Relaxed structures from a DFT study of interstitial Cl in amorphous In-Ga-Zn oxide (In:Ga:Zn = 2:3:1)

They can include metastable forms and reference structures, such as a clean host or a free molecule. Learned potentials proposed many of the starting structures, and made any amorphous part.

A periodic cell (ClGa36In24O102Zn12, charge -1), relaxed in r2SCAN:
175
Lattice="12.9819 0 0 0 12.9819 0 0 0 12.9819" pbc="T T T"
O 12.554 12.683 0.077
Ga 8.626 9.966 0.241
Ga 8.693 4.66 0.276
O 0.341 9.592 0.342
Ga 2.861 3.197 0.595
O 7.092 3.809 0.719
O 7.058 10.794 0.701
O 2.293 12.096 0.672
O 3.537 9.025 0.857
In 1.04 0.815 1.117
O 12.83 2.536 1.13
O 10.196 3.987 1.063
O 6.542 7.845 1.136
Ga 0.331 6.306 1.177
O 11.775 7.476 1.226
O 1.729 4.59 1.302
In 6.895 12.796 1.274
O 9.271 8.712 1.406
In 11.347 9.552 1.442
O 4.289 4.119 1.488
Ga 3.224 5.743 1.454
In 3.928 11.02 1.504
O 10.418 1.015 1.85
Zn 1.647 9.119 1.754
Ga 4.931 8.262 1.888
O 2.847 1.813 1.957
O 1.71 7.211 2.025
Ga 5.946 3.894 2.185
O 5.005 12.621 2.178
Ga 7.955 7.77 2.314
Ga 10.053 2.735 2.414
O 8.581 6.014 2.473
Ga 0.044 3.61 2.561
O 12.502 5.367 2.56
In 10.657 6.391 2.629
O 4.306 6.718 2.584
O 10.147 11.013 2.588
Ga 4.344 1.196 2.86
O 5.092 9.754 2.935
O 8.086 0.156 3.034
O 5.908 2.181 3.007
O 12.84 9.922 3.03
O 0.892 0.087 3.148
Ga 9.928 12.738 3.096
O 2.576 10.454 3.181
O 8.495 3.053 3.431
O 11.408 3.162 3.606
O 6.272 5.011 3.576
Ga 0.991 11.292 3.605
O 7.994 8.659 3.917
O 1.092 3.025 3.968
Zn 1.623 7.167 3.955
O 10.815 8.098 3.969
Zn 9.495 9.887 4.04
Ga 7.335 1.509 4.072
Ga 8.091 4.83 4.068
Ga 1.763 1.35 4.246
O 2.456 5.502 4.407
O 3.57 1.088 4.541
Ga 4.037 9.79 4.46
O 9.905 5.484 4.599
In 4.482 6.143 4.566
O 10.698 0.219 4.688
Ga 12.184 9.206 4.708
O 3.324 8.11 4.842
O 6.161 0.115 4.909
Ga 11.153 4.2 5.105
Ga 1.349 4.363 5.258
O 0.505 8.062 5.251
O 10.943 10.369 5.414
O 0.594 11.157 5.417
O 6.065 7.278 5.457
Zn 10.014 7.248 5.559
Ga 7.212 8.723 5.62
O 5.681 10.029 5.583
O 12.659 5.089 5.677
Zn 12.264 12.616 5.677
O 1.106 0.663 5.832
O 7.915 1.819 5.849
Ga 6.751 11.633 5.837
O 7.511 4.65 5.921
O 8.188 10.482 5.884
O 3.156 10.586 6.084
In 4.801 0.889 6.342
In 9.875 1.195 6.289
O 10.38 3.192 6.414
O 4.661 5.217 6.45
In 2.127 8.519 6.526
Ga 1.97 12.013 6.512
O 2.099 3.385 6.592
Ga 6.423 5.955 6.654
O 8.448 7.639 6.679
Ga 7.254 3.13 6.98
O 11.092 7.933 7.156
In 9.906 10.551 7.198
O 11.988 0.842 7.291
O 3.129 0.333 7.425
O 1.712 6.433 7.422
O 5.846 12.152 7.401
O 5.62 2.428 7.503
In 12.529 6.41 7.514
In 1.039 1.858 7.623
In 4.757 10.175 7.564
O 9.382 12.608 7.559
In 3.139 4.849 7.795
O 10.522 5.632 7.971
Ga 10.087 3.875 8.106
O 3.667 8.403 8.083
Ga 9.564 7.395 8.225
O 0.851 8.93 8.159
O 1.322 11.796 8.249
O 8.216 3.758 8.44
O 6.428 6.133 8.421
O 6.363 9.131 8.42
Cl 12.777 3.893 8.555
O 11.476 11.093 8.583
Ga 0.212 10.48 8.821
In 10.899 0.203 8.93
O 9.391 9.383 8.925
O 10.294 2.295 9.135
O 3.006 3.366 9.206
O 4.022 11.203 9.228
Zn 4.761 2.553 9.292
In 2.087 7.539 9.309
Zn 5.647 12.444 9.339
Ga 2.689 12.809 9.264
In 5.29 7.583 9.383
O 1.461 1.274 9.594
Zn 7.63 9.69 9.688
O 3.645 6.121 9.751
O 0.18 6.733 9.788
In 7.426 5.117 9.92
O 8.916 6.703 9.85
O 4.356 0.754 10.081
O 6.997 11.527 10.397
O 5.712 3.812 10.512
O 7.787 1.47 10.552
In 10.583 10.179 10.572
O 9.975 12.311 10.62
Ga 9.391 2.472 10.713
Ga 2.013 2.769 10.748
O 12.77 10.276 10.665
Ga 3.547 10.376 10.824
O 2.323 11.884 10.924
Ga 12.955 5.34 11.007
O 2.205 8.897 11.005
O 4.875 8.988 11.012
O 6.058 6.354 11.098
Ga 8.182 12.741 11.058
Ga 4.403 5.192 11.281
Ga 10.073 6.615 11.326
O 10.987 8.214 11.269
O 0.505 3.656 11.394
O 8.456 3.906 11.442
O 11.179 5.14 11.46
In 0.066 8.305 11.606
O 7.872 9.169 11.643
O 3.375 3.733 11.835
O 10.648 1.888 11.885
In 6.599 2.615 11.976
Zn 6.172 10.314 11.962
In 3.792 0.27 12.172
Zn 3.552 8.012 12.175
In 0.839 11.325 12.242
Zn 7.134 7.397 12.294
O 4.505 11.262 12.303
O 2.217 1.651 12.39
O 0.687 6.471 12.363
Zn 11.826 3.255 12.559
O 8.786 6.375 12.645
O 3.831 6.276 12.747
O 10.316 10.671 12.744
O 8.449 0.054 12.854
In 10.552 0.056 12.907
O 5.638 1.075 12.916

A periodic cell (ClGa36In24O102Zn12, charge -1), relaxed in HSE06:
175
Lattice="12.9819 0 0 0 12.9819 0 0 0 12.9819" pbc="T T T"
O 12.563 12.706 0.063
Ga 8.706 4.635 0.239
Ga 8.622 9.966 0.232
O 0.332 9.614 0.332
Ga 2.866 3.214 0.593
O 7.103 3.795 0.704
O 7.058 10.799 0.688
O 2.288 12.097 0.663
O 3.55 9.037 0.86
O 10.18 3.953 1.048
In 1.062 0.82 1.108
O 12.858 2.537 1.129
Ga 0.336 6.319 1.196
O 6.54 7.843 1.156
O 1.756 4.619 1.292
O 11.78 7.496 1.27
In 6.893 12.789 1.258
Ga 3.251 5.746 1.436
O 9.267 8.724 1.404
In 11.338 9.561 1.44
O 4.311 4.124 1.472
In 3.915 11.03 1.507
Zn 1.642 9.131 1.74
O 10.415 1.011 1.854
O 2.858 1.825 1.941
Ga 4.931 8.273 1.899
O 1.7 7.233 2.035
Ga 5.961 3.889 2.175
O 5 12.63 2.153
Ga 7.963 7.781 2.322
Ga 10.031 2.731 2.411
O 12.48 5.348 2.533
O 8.605 6.042 2.509
Ga 0.008 3.592 2.574
O 4.292 6.732 2.592
O 10.141 11.01 2.6
In 10.666 6.41 2.658
Ga 4.343 1.201 2.85
O 5.068 9.767 2.942
O 8.078 0.167 3.012
O 5.904 2.184 3.006
O 12.812 9.955 3.029
O 0.917 0.097 3.139
Ga 9.916 12.734 3.089
O 2.56 10.452 3.171
O 8.484 3.058 3.427
O 11.388 3.156 3.608
O 6.277 5.012 3.56
Ga 0.987 11.301 3.597
O 7.984 8.674 3.918
O 1.087 3.027 3.964
Zn 1.655 7.174 3.959
O 10.82 8.09 3.994
Ga 7.324 1.502 4.062
Ga 8.09 4.835 4.068
Zn 9.497 9.883 4.058
Ga 1.768 1.356 4.248
O 2.461 5.503 4.437
O 3.575 1.101 4.532
Ga 4.027 9.784 4.47
O 9.906 5.472 4.619
In 4.487 6.145 4.565
O 10.687 0.205 4.685
Ga 12.187 9.215 4.701
O 6.164 0.101 4.915
O 3.337 8.105 4.865
Ga 11.143 4.186 5.115
O 0.532 8.104 5.228
Ga 1.342 4.36 5.256
O 10.933 10.334 5.446
O 0.592 11.188 5.406
O 6.085 7.254 5.462
Zn 10.05 7.233 5.59
Ga 7.222 8.709 5.624
O 5.677 10.007 5.596
O 12.65 5.066 5.689
Zn 12.273 12.647 5.676
O 1.114 0.68 5.836
O 7.915 1.814 5.831
Ga 6.734 11.61 5.837
O 7.483 4.636 5.915
O 8.18 10.481 5.897
O 3.15 10.579 6.081
In 4.801 0.869 6.332
In 9.861 1.181 6.269
O 10.374 3.164 6.414
O 4.636 5.222 6.453
In 2.12 8.51 6.534
Ga 1.969 12.011 6.512
O 2.066 3.392 6.61
Ga 6.394 5.928 6.661
O 8.484 7.672 6.687
Ga 7.245 3.113 6.966
O 11.127 7.876 7.199
In 9.892 10.555 7.208
O 11.985 0.846 7.3
O 3.144 0.304 7.408
O 1.693 6.431 7.439
O 5.838 12.133 7.396
O 5.617 2.405 7.482
O 9.386 12.61 7.545
In 1.007 1.858 7.619
In 12.521 6.342 7.563
In 4.747 10.162 7.566
In 3.113 4.857 7.788
O 10.509 5.592 7.98
Ga 10.06 3.846 8.1
O 3.663 8.395 8.076
Ga 9.578 7.382 8.232
O 0.882 8.956 8.172
O 1.311 11.816 8.245
O 8.194 3.743 8.429
O 6.433 6.142 8.42
O 6.343 9.132 8.443
Cl 12.762 3.871 8.576
O 11.475 11.098 8.58
Ga 0.212 10.494 8.819
In 10.883 0.196 8.916
O 9.401 9.396 8.936
O 10.279 2.28 9.137
O 3.033 3.409 9.219
O 4.012 11.195 9.222
Zn 4.765 2.554 9.278
In 2.086 7.551 9.31
Zn 5.644 12.422 9.333
Ga 2.693 12.813 9.252
In 5.286 7.582 9.386
O 1.495 1.3 9.567
Zn 7.633 9.684 9.691
O 3.645 6.146 9.755
O 0.197 6.724 9.797
In 7.424 5.119 9.909
O 8.931 6.693 9.85
O 4.358 0.748 10.069
O 7.003 11.53 10.402
O 5.72 3.809 10.514
O 7.795 1.461 10.581
In 10.596 10.183 10.572
O 9.977 12.307 10.607
Ga 9.391 2.459 10.716
Ga 2.029 2.785 10.742
O 12.769 10.286 10.662
Ga 3.537 10.38 10.82
O 2.315 11.886 10.914
Ga 12.962 5.356 11.036
O 2.199 8.898 11.006
O 4.864 8.996 11.005
O 6.065 6.351 11.086
Ga 8.193 12.73 11.068
Ga 4.403 5.199 11.268
Ga 10.078 6.621 11.332
O 10.998 8.217 11.266
O 0.52 3.67 11.388
O 8.46 3.904 11.416
O 11.19 5.156 11.477
In 0.069 8.322 11.609
O 7.859 9.163 11.65
O 3.38 3.745 11.835
O 10.653 1.881 11.88
In 6.596 2.616 11.968
Zn 6.161 10.32 11.957
In 3.8 0.272 12.153
Zn 3.556 8.026 12.177
In 0.834 11.341 12.235
Zn 7.132 7.385 12.309
O 4.488 11.269 12.298
O 2.241 1.655 12.379
O 0.668 6.499 12.381
Zn 11.848 3.237 12.549
O 8.788 6.36 12.644
O 3.847 6.286 12.737
O 10.315 10.667 12.739
O 8.47 0.025 12.861
In 10.563 0.066 12.912
O 5.654 1.064 12.89

A periodic cell (Ga36In24O102Zn12), relaxed in r2SCAN:
174
Lattice="12.9819 0 0 0 12.9819 0 0 0 12.9819" pbc="T T T"
O 12.56 12.672 0.014
Ga 8.613 9.972 0.218
Ga 8.675 4.682 0.275
O 0.308 9.534 0.314
Ga 2.886 3.139 0.587
O 2.282 12.072 0.643
O 7.082 3.82 0.718
O 7.053 10.802 0.686
O 3.503 9.01 0.841
In 1.027 0.773 1.101
O 12.836 2.517 1.101
Ga 0.246 6.298 1.069
O 6.505 7.87 1.116
O 11.684 7.423 1.158
O 10.134 4.194 1.262
O 1.724 4.49 1.291
In 6.894 12.798 1.291
Ga 3.176 5.712 1.411
O 9.232 8.722 1.389
In 11.312 9.491 1.436
O 4.282 4.091 1.454
In 3.908 11.002 1.496
Zn 1.625 9.07 1.722
O 10.429 1.018 1.907
O 1.67 7.146 1.949
Ga 4.887 8.233 1.872
O 2.843 1.752 1.989
Ga 5.929 3.875 2.176
O 5.006 12.58 2.194
Ga 7.914 7.811 2.312
Ga 10.087 2.76 2.434
Ga 0.148 3.639 2.495
O 12.532 5.37 2.538
O 8.469 6.059 2.525
In 10.59 6.238 2.525
O 4.272 6.677 2.549
O 10.192 11 2.631
Ga 4.38 1.168 2.876
O 5.949 2.142 2.943
O 5.063 9.725 2.92
O 12.826 9.847 3.021
O 0.868 0.044 3.13
O 8.09 0.127 3.065
Ga 9.927 12.723 3.13
O 2.545 10.433 3.164
O 8.501 3.041 3.441
O 11.464 3.131 3.617
O 6.213 4.934 3.621
Ga 0.95 11.242 3.607
Zn 1.568 7.1 3.891
O 10.774 7.973 3.894
O 7.932 8.732 3.89
O 1.12 3.012 3.955
Ga 7.37 1.531 4.071
Ga 8.054 4.817 4.061
Zn 9.475 9.878 4.052
Ga 1.806 1.331 4.151
O 2.438 5.472 4.409
Ga 4 9.778 4.431
In 4.456 6.125 4.535
O 3.604 1.141 4.561
O 9.879 5.409 4.566
Ga 12.135 9.057 4.635
O 10.688 0.123 4.763
O 3.295 8.091 4.8
O 6.16 0.203 4.92
Ga 11.167 4.184 5.085
O 0.481 7.978 5.237
Ga 1.323 4.34 5.25
O 6.039 7.263 5.442
O 0.567 11.168 5.421
Zn 9.941 7.184 5.493
O 10.884 10.09 5.493
Ga 7.146 8.76 5.569
O 5.667 10.054 5.561
Zn 12.354 12.725 5.635
O 12.652 5.062 5.709
O 1.164 0.669 5.774
O 8.179 10.598 5.831
Ga 6.717 11.685 5.795
O 7.999 1.849 5.854
O 7.539 4.67 5.946
O 3.152 10.578 6.061
In 9.946 1.259 6.298
In 4.831 0.962 6.378
O 4.635 5.173 6.423
O 10.486 3.253 6.519
In 2.119 8.495 6.483
Ga 1.984 12.003 6.48
Ga 6.365 5.918 6.627
O 8.428 7.802 6.614
O 1.889 3.487 6.75
Ga 7.425 3.158 7.031
O 10.881 7.262 7.245
In 9.848 10.726 7.151
O 12.06 0.918 7.311
O 3.125 0.374 7.423
O 1.774 6.426 7.426
O 5.826 12.171 7.385
In 4.758 10.18 7.547
In 1.107 1.784 7.61
O 5.763 2.454 7.552
In 12.651 6.288 7.552
O 9.422 12.728 7.618
In 3.175 4.864 7.832
O 3.688 8.401 8.051
O 0.843 8.928 8.095
Ga 9.358 7.656 8.235
O 1.329 11.805 8.222
Ga 10.405 3.755 8.298
O 6.486 6.132 8.392
O 6.381 9.141 8.409
O 8.485 3.81 8.456
O 11.482 11.098 8.547
O 11.848 4.747 8.756
Ga 0.221 10.473 8.785
O 9.365 9.47 8.88
In 10.998 0.189 8.963
O 3.053 3.324 9.173
O 4.025 11.202 9.215
O 10.473 2.209 9.33
Zn 4.819 2.541 9.298
In 2.124 7.577 9.298
Zn 5.644 12.456 9.326
Ga 2.696 12.797 9.26
In 5.319 7.578 9.363
O 1.451 1.269 9.589
O 3.672 6.115 9.722
O 9.06 6.573 9.698
O 0.215 6.809 9.739
Zn 7.586 9.784 9.697
In 7.468 5.093 9.902
O 4.35 0.752 10.078
O 6.997 11.573 10.401
O 5.74 3.811 10.511
O 7.827 1.492 10.571
Ga 12.687 5.239 10.609
In 10.603 10.197 10.59
O 12.776 10.232 10.625
O 10.003 12.312 10.641
Ga 2.045 2.775 10.714
Ga 9.429 2.472 10.814
Ga 3.549 10.371 10.813
O 2.314 11.878 10.91
O 2.213 8.905 10.995
O 4.885 8.981 10.995
O 0.428 3.618 11.059
O 6.085 6.351 11.056
Ga 8.21 12.758 11.069
O 10.953 8.211 11.211
Ga 4.413 5.184 11.262
Ga 10.056 6.613 11.319
O 8.453 3.91 11.467
O 11.092 5.103 11.511
In 0.047 8.211 11.577
O 7.871 9.178 11.608
O 3.363 3.731 11.81
In 6.603 2.61 11.995
Zn 6.159 10.312 11.972
O 10.596 1.959 12.097
In 3.779 0.253 12.165
Zn 3.554 8.003 12.156
In 0.831 11.264 12.222
O 0.57 6.334 12.259
Zn 7.088 7.415 12.294
O 4.492 11.247 12.295
O 2.207 1.658 12.388
Zn 12.032 3.179 12.425
O 8.739 6.393 12.601
O 3.828 6.261 12.721
O 10.315 10.664 12.756
O 8.455 0.053 12.872
O 5.623 1.065 12.915
In 10.555 0.047 12.968
